Relaxed structures: P63/mmc InGaO3(0001) on R-3 CrBr3(0001)

4 cells of InGaO3(0001) on 1 of CrBr3(0001), with [2-1-10] along [1-210]; the film is strained by −4.8% and −4.8% in the plane and +4.3% along its normal. The learned potential PET-MAD placed the film on the substrate, for up to three pairs of terminations. DFT then relaxed up to 6 Å on each side of the interface, with the rest of the substrate held and the rest of the film rigid, and the same atoms of each slab alone.

The interface (18 Br, 6 Cr, 12 Ga, 12 In and 36 O atoms), relaxed in r2SCAN+rVV10:
84
Lattice="6.3244 0 0 -3.1622 5.4771 0 0 0 51.2" pbc="T T F"
Br 4.101 0.005 6.848
Br 1.116 1.923 6.848
Br 4.27 3.549 6.848
Cr 3.162 1.826 8.286
Cr 0 3.651 8.278
Br -1.108 1.928 9.717
Br 2.046 3.554 9.717
Br -0.938 5.472 9.717
Br 4.278 0.098 12.969
Br 1.108 1.723 12.969
Br 4.101 3.656 12.969
Cr 0 0 14.408
Cr 3.162 1.826 14.4
Br 2.055 0.103 15.838
Br 5.208 1.728 15.838
Br 2.224 3.646 15.838
Br 0.942 1.833 19.094
Br -2.042 3.754 19.09
Br 1.107 5.377 19.092
Cr 0.002 0.001 20.521
Cr 0.001 3.652 20.532
Br 2.057 3.755 21.939
Br -0.946 1.816 21.953
Br -1.116 5.373 21.98
O 3.704 3.149 24.684
O 0.542 3.163 24.695
Ga -1.042 3.133 25.501
Ga 2.124 3.138 25.504
O -0.304 1.813 26.958
O 2.858 1.816 26.958
O -1.583 4.302 27.038
O 1.584 4.305 27.041
In 1.381 0.757 27.986
In 4.543 0.758 27.988
In -0.076 3.503 28.331
In 3.086 3.503 28.336
O 1.47 2.527 29.337
O 4.633 2.527 29.338
O -0.137 5.399 29.252
O 3.026 5.4 29.253
O 1.46 0.768 31.294
O 4.622 0.768 31.294
Ga 1.46 2.594 31.294
Ga 4.622 2.594 31.294
O -0.121 3.507 31.294
O 3.041 3.507 31.294
Ga -0.121 5.332 31.294
Ga 3.041 5.332 31.294
O 1.46 2.594 33.29
O 4.622 2.594 33.29
O -0.121 5.333 33.29
O 3.041 5.333 33.29
In 1.46 0.768 34.428
In 4.622 0.768 34.428
In -0.121 3.507 34.428
In 3.041 3.507 34.428
O -0.121 1.681 35.565
O 3.041 1.681 35.565
O -1.702 4.42 35.565
O 1.46 4.42 35.565
O 1.46 0.768 37.562
O 4.622 0.768 37.562
Ga -0.121 1.681 37.565
Ga 3.041 1.681 37.565
O -0.121 3.506 37.562
O 3.041 3.506 37.562
Ga -1.702 4.419 37.565
Ga 1.46 4.419 37.565
O -0.122 1.708 39.514
O 3.04 1.708 39.514
O -1.703 4.4 39.606
O 1.459 4.4 39.606
In 1.458 0.792 40.579
In 4.62 0.792 40.579
In -0.122 3.479 40.819
In 3.04 3.479 40.819
O 1.46 2.509 41.834
O 4.622 2.509 41.834
O -0.124 5.412 41.855
O 3.038 5.412 41.855
Ga -0.132 0.653 43.55
Ga 3.03 0.653 43.55
O 1.449 0.738 44.35
O 4.611 0.738 44.35

The strained slab of P63/mmc InGaO3(0001) alone (12 Ga, 12 In and 36 O atoms), relaxed in r2SCAN+rVV10:
60
Lattice="6.3244 0 0 -3.1622 5.4771 0 0 0 33.6" pbc="T T F"
O 0.545 3.158 6.972
O 3.708 3.158 6.972
Ga -1.036 3.137 7.786
Ga 2.126 3.137 7.786
O -0.304 1.815 9.246
O 2.858 1.815 9.245
O -1.579 4.304 9.326
O 1.583 4.304 9.326
In 1.381 0.759 10.274
In 4.543 0.759 10.274
In -0.075 3.504 10.619
In 3.087 3.504 10.619
O -0.136 5.401 11.54
O 3.026 5.401 11.54
O 1.471 2.529 11.624
O 4.633 2.529 11.624
O 1.458 0.771 13.58
O 4.62 0.771 13.58
Ga 1.458 2.596 13.58
Ga 4.621 2.596 13.58
O -0.123 3.509 13.58
O 3.039 3.509 13.58
Ga -0.123 5.335 13.58
Ga 3.039 5.335 13.58
O 1.458 2.597 15.577
O 4.62 2.597 15.577
O -0.123 5.335 15.577
O 3.039 5.335 15.577
In 1.458 0.771 16.714
In 4.621 0.771 16.714
In -0.123 3.509 16.714
In 3.039 3.509 16.714
O -0.123 1.683 17.851
O 3.04 1.683 17.851
O -1.704 4.422 17.851
O 1.458 4.422 17.851
O 1.458 0.77 19.849
O 4.62 0.77 19.849
O -0.123 3.508 19.849
O 3.039 3.508 19.849
Ga -0.123 1.683 19.851
Ga 3.039 1.683 19.851
Ga -1.704 4.421 19.851
Ga 1.458 4.421 19.851
O -0.124 1.711 21.801
O 3.038 1.711 21.801
O -1.705 4.402 21.893
O 1.457 4.402 21.893
In 1.456 0.794 22.865
In 4.619 0.794 22.865
In -0.124 3.481 23.105
In 3.038 3.481 23.105
O 1.458 2.511 24.12
O 4.62 2.511 24.12
O -0.126 5.415 24.141
O 3.036 5.415 24.141
Ga -0.134 0.655 25.837
Ga 3.028 0.655 25.837
O 1.447 0.74 26.637
O 4.609 0.74 26.637
